Relaxed surfaces of V2WMo (Fm-3m)

Miller indices refer to the conventional cell with roughly a = 6.1 Å. A slab's termination, or an adsorbate's site, needn't be the most stable one. Unless it was free, the lattice is the bulk crystal's, which may come from another functional.

A (110) slab (4 Mo, 8 V and 4 W atoms), relaxed in RPBE:
16
Lattice="4.3749 0 0 0 6.187 0 0 0 21.3023" pbc="T T F"
W 0 0 7.418
Mo 0 3.094 7.403
V 2.187 1.537 7.469
V 2.187 4.65 7.469
V 0 1.543 9.541
V 0 4.644 9.541
Mo 2.187 0 9.555
W 2.187 3.094 9.55
Mo 0 3.094 11.747
W 0 0 11.752
V 2.187 1.551 11.761
V 2.187 4.636 11.761
V 0 1.556 13.833
V 0 4.631 13.833
Mo 2.187 0 13.899
W 2.187 3.094 13.884

A (110) slab with O added as an adsorbate (8 Mo, 1 O, 16 V and 8 W atoms), relaxed in RPBE with the first 16 atoms held:
33
Lattice="4.3749 6.187 0 -4.3749 6.187 0 0 0 21.3023" pbc="T T F"
W 0 0 6.168
Mo 0 3.094 6.153
V -2.187 4.65 6.219
V 2.187 4.65 6.219
W 0 6.187 6.168
V -2.187 7.725 6.219
V 2.187 7.725 6.219
Mo 0 9.281 6.153
V 0 1.543 8.291
W -2.187 3.094 8.3
W 2.187 3.094 8.3
V 0 4.644 8.291
Mo -2.187 6.187 8.305
Mo 2.187 6.187 8.305
V 0 7.73 8.291
V 0 10.831 8.291
W 0 0 10.517
Mo 0 3.075 10.487
V -2.184 4.634 10.521
V 2.184 4.634 10.521
W 0 6.187 10.501
V -2.184 7.74 10.521
V 2.184 7.74 10.521
Mo 0 9.299 10.487
V 0 1.554 12.591
W -2.187 3.094 12.623
W 2.187 3.094 12.623
V 0 4.657 12.644
V 0 7.717 12.644
V 0 10.82 12.591
Mo -2.225 6.187 12.676
Mo 2.225 6.187 12.676
O 0 6.187 13.759

A (110) slab with O added as an adsorbate (8 Mo, 1 O, 16 V and 8 W atoms), relaxed in RPBE with the first 16 atoms held:
33
Lattice="4.3749 6.187 0 -4.3749 6.187 0 0 0 21.3023" pbc="T T F"
W 0 0 6.168
Mo 0 3.094 6.153
V -2.187 4.65 6.219
V 2.187 4.65 6.219
W 0 6.187 6.168
V -2.187 7.725 6.219
V 2.187 7.725 6.219
Mo 0 9.281 6.153
V 0 1.543 8.291
W -2.187 3.094 8.3
W 2.187 3.094 8.3
V 0 4.644 8.291
Mo -2.187 6.187 8.305
Mo 2.187 6.187 8.305
V 0 7.73 8.291
V 0 10.831 8.291
Mo -0.005 3.092 10.504
V -2.199 4.639 10.529
V 2.198 4.636 10.505
W -0.003 6.192 10.506
W 4.37 6.193 10.505
V -2.188 7.74 10.495
V 2.188 7.738 10.497
Mo -0.001 9.28 10.501
V -0.004 1.546 12.58
V 0.083 4.637 12.56
V -0.01 7.765 12.569
W -2.196 9.258 12.636
W -2.199 3.139 12.689
Mo -2.194 6.182 12.688
Mo 2.176 6.244 12.653
V -0.116 10.847 12.661
O -2.932 4.604 13.846
